Relaxed structures from a DFT study of interstitial H near the interface of amorphous HfO2 on amorphous InGaZn4O7

They can include metastable forms and reference structures, such as a clean host or a free molecule. Learned potentials proposed many of the starting structures, and made any amorphous part.

A periodic cell (Ga11Hf40In11O157Zn44), relaxed in r2SCAN:
263
Lattice="11 0 0 0 11 0 0 0 26.5684" pbc="T T T"
O 5.044 2.594 0.006
O 4.404 8.613 0.133
O 10.956 7.095 0.527
O 2.925 6.504 0.62
O 6.853 8.87 0.767
In 1.494 2.506 0.855
O 9.772 9.452 0.854
Zn 7.375 6.965 1.066
Zn 0.181 10.773 1.058
O 1.282 4.479 1.423
O 6.097 5.433 1.367
Zn 2.809 8.401 1.386
Zn 5.96 1.73 1.539
In 8.029 10.421 1.523
O 1.882 10.017 1.578
O 5.215 10.891 1.567
Zn 4.359 6.065 1.927
O 10.901 1.559 2.03
Zn 3.376 0.101 2.189
Zn 10.164 7.87 2.166
O 7.876 1.328 2.287
Zn 5.597 8.94 2.268
O 2.689 1.925 2.477
O 8.874 4.066 2.689
Zn 6.904 4.319 2.71
O 8.431 7.151 2.722
Ga 9.322 2.313 2.768
O 4.171 7.843 2.828
O 5.66 2.854 3.143
Zn 1.42 5.185 3.161
O 7.101 9.737 3.46
O 3.429 5.436 3.56
O 0.114 6.545 3.619
Zn 1.007 1.834 3.715
In 3.694 3.273 3.836
O 10.235 9.169 3.896
In 9.036 5.68 4.117
O 3.917 10.939 4.166
Zn 5.783 10.77 4.284
O 1.611 3.579 4.365
O 9.952 1.859 4.516
O 2.19 8.428 4.541
Zn 8.28 8.675 4.542
O 7.068 4.881 4.638
Ga 3.566 7.067 4.585
Ga 0.414 7.982 4.743
Zn 10.141 10.933 4.73
O 1.222 0.31 5.104
Zn 6.408 3.169 5.165
Ga 2.712 10.086 5.208
O 5.071 7.527 5.518
O 4.574 2.966 5.68
O 8.26 7.148 5.7
O 10.084 4.969 5.824
Zn 1.089 4.707 5.896
Zn 6.461 6.226 5.959
Zn 9.593 3.084 6.075
O 8.845 10.317 6.057
O 2.434 6.118 6.218
O 5.961 10.939 6.247
O 0.086 7.936 6.545
O 7.743 2.389 6.577
Ga 1.153 1.377 6.657
Zn 4.62 1.363 6.681
Zn 5.292 9.006 6.74
Ga 7.668 0.476 6.873
O 0.483 3.045 6.919
O 3.303 9.498 6.885
In 9.511 6.532 7.332
O 2.819 1.096 7.39
Zn 10.216 9.575 7.393
O 5.611 5.231 7.455
Zn 3.719 5.355 7.517
Zn 1.873 7.609 7.628
O 10.967 0.393 7.671
O 6.33 8.319 8.242
In 6.729 3.587 8.291
O 8.087 5.245 8.256
O 5.26 2.064 8.447
Ga 2.653 10.463 8.465
O 7.644 0.243 8.68
Zn 0.688 3.943 8.722
O 10.934 5.733 8.717
O 9.386 8.395 8.737
O 1.337 9.175 8.764
O 2.66 4.168 8.856
O 3.359 6.972 8.898
Zn 3.346 2.375 9.178
Ga 0.225 0.963 9.425
In 6.668 6.337 9.375
Zn 4.622 8.35 9.394
Zn 5.735 0.577 9.578
O 4.194 10.255 9.564
O 2.027 0.786 9.812
O 10.724 2.654 9.793
In 7.664 9.297 9.766
O 5.313 4.957 10.247
In 10.905 8.986 10.332
Zn 8.251 1.324 10.416
O 7.351 3.083 10.366
Ga 10.255 5.962 10.409
O 10.063 10.938 10.364
In 3.288 5.526 10.472
O 6.068 7.939 10.72
O 8.408 6.176 10.83
O 4.062 2.084 11.021
O 0.469 7.164 11.128
O 6.874 10.973 11.052
Zn 5.569 3.352 11.354
Zn 8.373 4.311 11.544
O 8.906 8.914 11.487
In 3.328 10.988 11.511
O 10.385 4.587 11.669
Zn 10.746 2.67 11.756
O 1.567 9.82 11.901
O 2.256 4.606 12.079
O 3.683 6.918 12.109
Zn 2.044 7.979 12.175
Zn 9.385 10.657 12.243
O 9.07 1.619 12.277
Zn 2.725 2.677 12.371
Ga 5.199 7.933 12.41
Zn 8.296 7.37 12.477
O 4.71 9.704 12.536
Zn 6.351 10.789 12.914
O 0.999 1.842 12.952
Zn 0.522 5.486 13.022
O 5.119 3.993 13.188
O 3.724 0.917 13.447
O 6.52 7.069 13.373
O 8.157 4.135 13.5
Zn 3.463 5.122 13.61
Zn 1.032 10.89 13.672
O 6.527 1.62 13.762
Ga 8.249 2.307 13.83
O 1.369 7.133 13.778
Zn 6.462 5.121 13.907
O 9.526 6.69 13.851
O 10.193 9.997 13.868
Zn 10.725 8.143 14.306
O 7.129 9.621 14.282
O 2.932 3.194 14.377
O 10.904 4.288 14.602
Zn 4.07 10.259 14.597
Hf 4.792 2.246 14.663
O 4.488 8.258 14.8
O 2.155 9.746 14.872
Hf 1.107 2.712 14.967
O 9.29 1.559 15.158
Hf 9.249 5.279 15.296
O 3.09 5.767 15.431
Hf 2.562 7.73 15.409
Hf 8.721 10.352 15.354
Hf 6.478 7.872 15.489
O 0.948 0.88 15.595
O 7.226 5.913 15.562
O 4.756 0.698 16.018
O 5.081 3.766 16.047
O 0.618 7.984 16.145
O 8.452 8.363 16.082
O 8.169 3.783 16.204
O 7.525 0.485 16.542
O 10.208 10.03 16.631
O 1.818 3.324 16.797
Hf 1.277 10.279 16.842
O 5.367 6.562 17.011
O 5.886 9.104 17.023
Hf 3.375 4.64 17.108
O 9.784 6.034 17.087
Hf 8.721 2.093 17.198
O 2.867 8.777 17.196
Hf 6.578 4.733 17.343
Hf 10.059 8.04 17.433
Hf 5.834 0.072 17.652
O 10.244 3.527 18.04
O 1.92 0.69 18.074
Hf 4.456 7.936 18.165
O 10.128 1.05 18.298
O 7.237 2.872 18.318
O 2.957 6.226 18.318
Hf 0.897 2.301 18.5
O 4.88 4.279 18.499
O 0.302 9.38 18.639
O 7.676 5.834 18.741
O 8.726 8.657 18.906
O 7.474 0.275 19.011
O 4.707 9.884 18.961
O 5.089 1.49 19.212
O 2.305 3.789 19.217
Hf 9.568 5.11 19.162
O 0.252 6.802 19.297
Hf 9.343 10.6 19.545
O 5.592 7.389 19.813
Hf 4.179 3.225 20.068
Hf 1.826 5.67 20.066
Hf 7.634 7.625 20.238
Hf 7.196 1.976 20.3
O 8.641 3.621 20.368
Hf 1.054 8.783 20.364
O 0.617 1.981 20.51
O 2.716 7.559 20.632
O 2.382 10.314 20.575
Hf 4.351 10.963 20.559
O 10.934 4.652 20.73
O 8.964 1.102 20.85
O 8.973 6.381 20.927
O 10.853 10.336 21.043
O 5.882 3.401 21.113
O 3.328 1.67 21.176
O 3.564 4.993 21.197
O 8.32 9.488 21.281
O 6.157 0.5 21.442
Hf 9.998 2.724 21.554
Hf 4.667 7.331 21.656
Hf 1.586 0.732 21.848
O 4.728 9.403 21.852
O 6.705 7.898 22.122
O 10.94 7.976 22.052
O 1.389 5.92 22.314
Hf 10.214 5.869 22.446
Hf 6.632 9.956 22.635
O 7.844 2.515 22.679
O 5.681 5.848 22.707
Hf 9.884 9.855 22.838
O 1.696 3.209 22.934
O 10.836 1.125 22.965
Hf 6.511 4.03 22.974
O 1.607 9.731 22.998
Hf 2.926 4.63 23.128
O 10.274 3.923 23.192
O 8.235 5.445 23.418
O 3.557 7.334 23.359
Hf 1.527 7.709 23.444
O 8.262 10.857 23.544
O 4.595 3.453 23.677
O 2.422 0.983 23.789
O 8.8 8.249 23.788
Hf 7.092 7.035 24.09
O 5.693 0.641 24.305
Hf 0.499 2.47 24.496
O 10.957 6.709 24.463
O 6.036 8.879 24.458
Hf 7.747 1.476 24.631
O 10.766 9.65 24.727
O 2.47 5.674 24.827
Hf 4.059 1.879 24.937
Zn 9.091 4.141 24.887
O 7.125 3.531 24.982
Hf 1.83 10.437 24.981
O 9.519 2.093 25.118
O 5.596 6.12 25.317
O 2.134 8.423 25.28
Hf 3.904 7.174 25.445
O 2.365 2.935 25.58
Hf 9.838 8.067 25.628
O 10.94 4.117 25.708
O 3.643 0.017 25.82
O 8.22 6.871 25.881
O 0.808 0.876 26.043
Hf 5.569 10.178 26.014
Zn 5.857 4.361 26.249
O 7.292 0.347 26.304
Hf 1.079 5.631 26.353

A periodic cell (Ga22HHf80In22O314Zn88, charge +1), relaxed in HSE06:
527
Lattice="11 11 0 -11 11 0 0 0 26.5684" pbc="T T T"
O -6.597 8.639 0.035
O 4.387 8.628 0.158
O -0.042 7.12 0.549
H -6.718 13.927 0.483
O 2.965 17.477 0.621
O -0.057 18.104 0.557
O 2.948 6.503 0.67
In 1.332 2.531 0.845
O -4.207 8.993 0.841
In 1.497 13.533 0.845
O 6.764 8.968 0.929
O -1.257 9.498 0.868
O -1.309 20.48 0.903
Zn 0.11 21.786 1.033
Zn -3.656 7.114 1.087
Zn 0.182 10.799 1.059
Zn -3.645 18.117 1.13
O -4.825 5.558 1.307
Zn -8.137 8.394 1.325
O -9.126 10.001 1.304
O -4.829 16.559 1.339
Zn -4.913 12.701 1.424
Zn 5.878 12.813 1.444
O 1.294 4.492 1.476
Zn 2.863 8.383 1.474
O 1.872 9.98 1.521
O -5.872 10.991 1.454
O 5.172 10.989 1.524
O 1.314 15.495 1.459
In -2.973 10.478 1.556
In 7.968 10.511 1.591
Zn 4.411 17.009 1.931
O -0.184 1.561 2.038
Zn 4.424 6.062 1.982
O -0.103 12.601 2.018
Zn -7.707 11.101 2.103
Zn -0.819 7.909 2.184
Zn 3.332 11.085 2.178
Zn -0.826 18.91 2.2
O -3.116 12.379 2.342
O 7.781 12.433 2.317
Zn -5.46 9.195 2.411
O -8.41 12.896 2.426
Zn 5.53 9.154 2.522
O 2.646 12.892 2.475
O -5.617 14.164 2.477
O 5.376 14.277 2.581
O -2.114 4.118 2.703
Zn -4.091 4.394 2.71
O -2.129 15.106 2.689
Zn -4.118 15.334 2.71
Ga -1.736 2.353 2.804
O -2.57 7.244 2.769
O -6.761 7.854 2.767
Ga -1.657 13.365 2.779
O -2.566 18.238 2.8
O 4.227 7.814 2.904
Zn 1.487 5.178 3.222
Zn 1.481 16.192 3.214
O -3.968 9.941 3.535
O 3.48 5.404 3.613
O 7.053 9.95 3.586
O 3.46 16.485 3.619
Zn 0.978 1.861 3.723
O 0.117 6.507 3.664
Zn 1.016 12.852 3.725
In -7.255 14.196 3.7
O 0.112 17.502 3.673
In 3.74 14.244 3.753
O -0.744 9.17 3.916
O -0.713 20.167 3.933
O -7.045 10.6 3.96
O 3.994 10.585 4.025
In -1.959 5.708 4.13
In -1.978 16.689 4.13
O 1.738 3.531 4.433
Zn -2.8 8.664 4.404
Zn 8.224 8.666 4.438
Zn -5.237 11.205 4.382
Zn 5.792 11.234 4.402
O 1.74 14.552 4.436
O -1.044 1.879 4.521
O -1.006 12.882 4.508
Ga 3.71 18.165 4.469
O -3.916 4.893 4.631
Ga 3.612 7.032 4.629
O 2.186 8.349 4.597
O -3.945 15.868 4.608
O 2.212 19.353 4.607
Zn -0.853 10.942 4.724
Zn 10.149 10.937 4.742
Ga 0.398 7.955 4.779
Ga 0.42 18.935 4.793
O -5.985 13.086 5.014
O 5.023 13.094 5.04
O -9.721 11.324 5.097
O 1.286 11.305 5.098
Ga 2.742 10.026 5.177
Ga -8.258 10.057 5.167
Zn -4.638 14.364 5.526
Zn 6.368 14.383 5.513
O -2.719 7.198 5.665
O -5.93 7.436 5.651
O 5.045 7.391 5.719
O -2.741 18.177 5.673
Zn 1.051 4.685 5.913
O -0.953 4.968 5.861
Zn 1.008 15.66 5.936
O -0.992 15.941 5.861
Zn -1.435 3.073 6.115
Zn -4.484 6.163 6.091
O -2.096 10.431 6.112
O 8.896 10.422 6.122
Zn -1.438 14.044 6.111
Zn -4.488 17.143 6.085
O 2.394 6.09 6.259
O -4.98 10.873 6.359
O 6.012 10.861 6.39
O 2.26 17.028 6.432
O 0.083 7.933 6.581
O 0.045 18.929 6.579
Ga 1.19 1.363 6.657
Ga 1.19 12.335 6.66
O -3.233 13.425 6.742
O 7.769 13.433 6.747
Zn -5.646 9.008 6.766
Zn 5.364 8.989 6.766
Zn -6.334 12.314 6.758
Zn 4.674 12.32 6.772
O 0.461 3.004 6.929
O 3.296 9.5 6.892
O -7.64 9.607 6.864
Ga -3.314 11.517 6.943
O 0.451 13.97 6.94
O -5.636 15.52 6.905
O 5.354 15.538 6.905
Ga 7.685 11.52 6.952
In -1.54 6.572 7.326
In -1.552 17.56 7.326
Zn -0.824 9.566 7.362
O 2.858 12.125 7.41
O -8.149 12.18 7.421
Zn -0.822 20.568 7.374
Zn 3.711 5.308 7.503
Zn 3.681 16.277 7.51
Zn 2 7.668 7.554
O 0.127 0.292 7.714
O 0.133 11.273 7.727
Zn 1.878 18.537 7.661
O -3.37 5.54 7.994
O -3.366 16.527 8.008
O -4.666 8.349 8.361
O 6.347 8.351 8.371
In -4.422 14.671 8.445
In 6.575 14.677 8.438
Ga -8.326 10.457 8.46
Ga 2.668 10.458 8.481
O -5.75 13.028 8.494
O 5.246 13.033 8.507
Zn 0.648 3.898 8.729
O -0.325 5.577 8.737
O -1.614 8.393 8.746
Zn 0.649 14.892 8.732
O -0.31 16.587 8.734
O -3.302 11.263 8.75
O 7.704 11.268 8.758
O -1.604 19.393 8.76
O 1.471 20.075 8.824
O 2.614 4.16 8.907
O 3.5 6.897 8.856
O 1.478 9.079 8.859
O 2.611 15.131 8.944
O 3.494 17.887 8.9
Zn 3.328 13.346 9.229
Zn -7.676 13.36 9.204
Ga 0.259 0.922 9.448
Zn -6.372 8.354 9.477
Zn 4.638 8.358 9.481
Ga 0.256 11.921 9.454
In -4.258 6.467 9.62
O -6.803 10.252 9.601
O 4.2 10.255 9.606
Zn -5.258 11.542 9.612
Zn 5.748 11.541 9.618
In -4.255 17.47 9.623
O -0.288 2.592 9.821
In -3.302 9.349 9.802
In 7.711 9.35 9.808
O -8.946 11.755 9.832
O 2.056 11.774 9.84
O -0.306 13.589 9.819
O -5.641 15.908 10.042
O 5.367 15.899 10.047
In -0.071 8.937 10.279
In -0.054 19.948 10.293
O -0.875 10.87 10.389
O 10.128 10.875 10.389
Zn -2.742 12.358 10.435
Zn 8.261 12.36 10.436
O -3.633 14.127 10.413
O 7.375 14.128 10.407
In 3.311 5.517 10.46
Ga -0.725 5.926 10.469
In 3.32 16.498 10.479
Ga -0.721 16.932 10.466
O -2.57 6.122 10.885
O -4.937 7.993 10.864
O 6.072 7.998 10.869
O -2.566 17.125 10.885
O -6.928 13.096 11.037
O 0.508 7.136 11.08
O -4.097 10.988 11.09
O 6.912 10.987 11.095
O 4.089 13.084 11.056
O 0.526 18.135 11.066
Zn 5.582 14.346 11.376
Zn -5.433 14.353 11.37
O -2.074 8.871 11.484
In -7.666 10.983 11.53
In 3.337 10.987 11.542
O -2.062 19.871 11.494
Zn -2.572 4.273 11.64
Zn -2.571 15.275 11.638
O -0.573 4.56 11.717
O -0.573 15.563 11.713
Zn -0.229 2.631 11.778
Zn -0.229 13.633 11.776
O -9.399 9.807 11.934
O 1.602 9.826 11.947
O 3.706 6.942 12.042
O 2.312 4.611 12.087
O 2.305 15.604 12.098
O 3.714 17.908 12.091
Zn 2.049 7.973 12.164
Zn -1.573 10.619 12.239
Zn 9.424 10.624 12.242
Zn 2.058 18.956 12.169
O -1.916 12.602 12.292
O 9.085 12.605 12.294
Zn -8.249 13.674 12.403
Zn 2.759 13.675 12.413
Zn -2.696 7.393 12.55
Ga -5.832 7.953 12.575
Ga 5.164 7.957 12.574
O -6.289 9.739 12.588
O 4.716 9.747 12.595
Zn -2.701 18.394 12.55
Zn -4.63 10.787 12.939
Zn 6.375 10.79 12.944
O 1.024 1.839 12.983
O 1.026 12.848 12.981
Zn 0.558 5.459 13.076
Zn 0.558 16.45 13.08
O -5.855 15.015 13.176
O 5.149 15.016 13.177
O -4.457 7.037 13.428
O 6.537 7.033 13.424
O -7.271 11.944 13.453
O 3.724 11.949 13.467
O -2.816 4.107 13.566
Zn 3.479 5.098 13.642
O -2.819 15.104 13.563
Zn 3.489 16.118 13.635
Zn -9.953 10.87 13.696
Zn 1.047 10.872 13.697
O 1.397 7.129 13.775
O -4.459 12.618 13.784
O 6.544 12.622 13.785
O 1.385 18.128 13.779
O -1.448 6.666 13.887
O -0.799 9.978 13.879
Ga -2.733 13.274 13.855
Ga 8.271 13.278 13.86
O -1.455 17.666 13.89
O -0.798 20.983 13.884
Zn -4.507 5.093 13.98
Zn -4.509 16.09 13.979
Zn -0.252 8.128 14.332
O -3.837 9.598 14.289
O 7.164 9.595 14.29
Zn -0.261 19.129 14.331
O 2.955 3.198 14.41
O 2.963 14.209 14.419
O -0.067 4.275 14.645
Zn -6.928 10.267 14.609
Zn 4.072 10.267 14.611
O -0.072 15.272 14.645
O -6.49 8.213 14.734
O 4.512 8.205 14.725
Hf -6.191 13.235 14.682
Hf 4.812 13.24 14.685
O -8.82 9.738 14.901
O 2.183 9.734 14.905
Hf 1.134 2.696 14.992
Hf 1.14 13.7 14.988
O -1.71 12.529 15.184
O 9.298 12.535 15.186
Hf -1.718 5.266 15.352
O 3.099 5.759 15.45
Hf 2.575 7.717 15.422
Hf -2.261 10.332 15.376
Hf 8.737 10.336 15.376
Hf -1.723 16.265 15.353
Hf 2.569 18.724 15.42
Hf 6.503 7.849 15.525
Hf -4.494 7.853 15.526
O 3.099 16.768 15.45
O -3.732 5.902 15.617
O -10.033 11.866 15.614
O 0.968 11.869 15.604
O -3.737 16.899 15.617
O -6.229 11.693 16.022
O 4.772 11.695 16.024
O -5.898 14.77 16.044
O 5.112 14.778 16.045
O -2.531 8.353 16.113
O -2.533 19.353 16.111
O -2.804 3.774 16.244
O 0.642 7.943 16.157
O -2.808 14.771 16.244
O 0.635 18.961 16.159
O -0.751 10 16.617
O -3.461 11.457 16.566
O 7.535 11.468 16.555
O -0.765 21.009 16.631
O 1.834 3.31 16.819
O 1.824 14.32 16.817
Hf -9.704 10.276 16.869
Hf 1.305 10.279 16.863
O -5.615 6.566 17.017
O 5.381 6.561 17.023
O -5.13 9.101 17.013
O 5.867 9.098 17.009
Hf 3.389 4.624 17.126
O -1.185 6.03 17.141
Hf 3.384 15.632 17.121
O -1.183 17.032 17.138
O -8.111 8.761 17.197
O 2.898 8.758 17.197
Hf -2.27 13.072 17.218
Hf 8.733 13.074 17.223
Hf -4.408 4.717 17.371
Hf -4.409 15.711 17.378
Hf -0.907 8.042 17.457
Hf -0.923 19.043 17.455
Hf -5.157 11.064 17.671
Hf 5.846 11.064 17.666
O -0.745 3.508 18.052
O -9.07 11.688 18.096
O 1.935 11.698 18.08
O -0.76 14.508 18.067
Hf -6.531 7.924 18.18
Hf 4.472 7.921 18.188
O -0.858 1.036 18.311
O 2.982 6.212 18.326
O -0.864 12.03 18.301
O -3.764 13.84 18.329
O 7.241 13.857 18.328
O 2.973 17.213 18.326
Hf 0.905 2.299 18.517
Hf 0.901 13.3 18.513
O -6.119 15.239 18.508
O 4.883 15.26 18.499
O 0.322 9.392 18.638
O 0.308 20.386 18.649
O -3.319 5.828 18.765
O -3.324 16.795 18.751
O -2.249 8.653 18.922
O -2.257 19.651 18.924
O -6.274 9.87 18.97
O 4.729 9.872 18.97
O -3.525 11.26 19.029
O 7.488 11.269 19.014
O 2.317 3.779 19.23
Hf -1.436 5.084 19.188
O -5.919 12.473 19.232
O 5.091 12.477 19.211
O 2.317 14.781 19.221
Hf -1.457 16.086 19.194
O 0.318 6.857 19.346
O 0.308 17.847 19.36
Hf -1.65 10.598 19.569
Hf 9.354 10.593 19.568
O -5.386 7.393 19.823
O 5.638 7.423 19.838
Hf 1.859 5.67 20.08
Hf -6.824 14.21 20.098
Hf 4.187 14.214 20.081
Hf 1.849 16.655 20.085
Hf -3.345 7.613 20.241
Hf 7.66 7.679 20.304
Hf -3.808 12.966 20.307
Hf 7.201 12.967 20.306
O -2.35 3.613 20.363
Hf 1.062 8.758 20.36
O -2.365 14.614 20.388
Hf 1.05 19.722 20.363
O 0.626 1.984 20.529
O 0.615 12.981 20.516
O 2.76 7.572 20.619
O -8.602 10.255 20.587
O 2.389 10.304 20.573
Hf -6.645 10.942 20.57
Hf 4.347 10.96 20.556
O 2.743 18.538 20.64
O -0.05 4.658 20.725
O -0.069 15.655 20.735
O 8.974 12.098 20.849
O -1.999 6.375 20.923
O -2.034 12.108 20.855
O -2.028 17.382 20.943
O -0.133 10.325 21.045
O -5.111 14.388 21.124
O 5.897 14.394 21.105
O -0.123 21.313 21.061
O 3.587 5.002 21.171
O -7.68 12.627 21.212
O 3.327 12.657 21.173
O 3.566 15.97 21.203
O -2.652 9.498 21.291
O 8.355 9.494 21.294
O -4.843 11.501 21.449
O 6.151 11.505 21.432
Hf -1.008 2.714 21.572
Hf -0.994 13.72 21.568
Hf -6.309 7.342 21.664
Hf 4.687 7.389 21.661
Hf -9.45 11.66 21.813
Hf 1.578 11.713 21.837
O -6.245 9.401 21.873
O 4.698 9.439 21.907
O -4.264 7.911 22.117
O -0.046 7.975 22.063
O -0.048 18.96 22.071
O 6.699 7.982 22.168
O 1.412 5.939 22.311
O 1.396 16.91 22.318
Hf -0.756 5.875 22.446
Hf -0.78 16.871 22.463
O 5.724 5.875 22.648
Hf -4.324 9.956 22.624
O -5.265 5.859 22.666
Hf 6.581 10.041 22.726
O -3.14 13.525 22.699
O 7.871 13.53 22.665
O -0.155 1.168 22.937
Hf -1.087 9.855 22.852
O 1.704 14.209 22.938
Hf -1.124 20.83 22.856
O 1.599 9.727 23.003
O -0.166 12.13 22.954
Hf 6.535 15.045 22.965
Hf -4.449 15.065 22.964
O 1.854 3.308 23.089
Hf 3.039 4.772 23.149
O -9.405 9.709 23.056
Hf 2.926 15.628 23.134
O -0.652 3.926 23.189
O -0.711 14.928 23.199
O -2.704 5.47 23.433
O 3.549 7.231 23.352
O 3.571 18.314 23.364
Hf 1.53 7.715 23.451
O -2.747 16.464 23.455
Hf 1.535 18.685 23.463
O -2.719 10.854 23.577
O 8.281 10.871 23.56
O 4.611 14.461 23.619
O -6.348 14.504 23.653
O -2.145 8.255 23.776
O -8.692 11.968 23.778
O 2.382 11.978 23.776
O -2.17 19.245 23.788
Hf -3.867 7.064 24.087
Hf -3.9 18.08 24.092
O 5.736 11.591 24.237
O -5.295 11.715 24.303
O -4.87 8.936 24.446
Hf 0.558 2.468 24.477
O -0.015 6.713 24.485
O 6.04 8.888 24.51
Hf 0.529 13.458 24.496
O -0.05 17.704 24.481
Hf -3.235 12.502 24.617
O -0.21 9.663 24.748
Hf 7.764 12.495 24.653
Hf -7.057 12.847 24.679
O 2.456 16.669 24.83
O -0.262 20.666 24.77
Zn -1.851 4.127 24.867
O 2.494 5.665 24.905
Hf 4.07 12.874 24.858
Zn -1.863 15.131 24.897
Hf 1.845 10.44 24.993
O -3.846 14.552 25
O 7.169 14.562 24.953
O -1.459 2.12 25.091
Hf -9.2 10.394 25.059
O -1.461 13.103 25.119
O -5.383 6.133 25.256
O 5.589 6.152 25.252
O 2.17 8.424 25.257
O 2.101 19.37 25.301
Hf -7.086 7.142 25.437
Hf 3.897 7.19 25.487
Hf -1.138 8.086 25.637
O 2.397 13.909 25.572
O 2.433 2.83 25.676
O -7.347 11.033 25.695
O -0.006 15.104 25.735
Hf -1.161 19.076 25.654
O 0.021 4.079 25.76
O 3.669 11.023 25.762
O -2.794 6.985 25.9
O -2.827 17.988 25.916
O 0.762 0.885 26.032
Hf -5.442 10.222 26
O 0.828 11.886 26.047
Hf 5.564 10.182 26.08
Zn -4.99 15.507 26.249
O 7.299 11.374 26.313
Zn 5.922 15.401 26.257
Hf 1.102 5.649 26.408
O -3.769 11.505 26.377
O 5.106 13.607 26.379
O -6.014 13.722 26.427
Hf 1.092 16.648 26.385
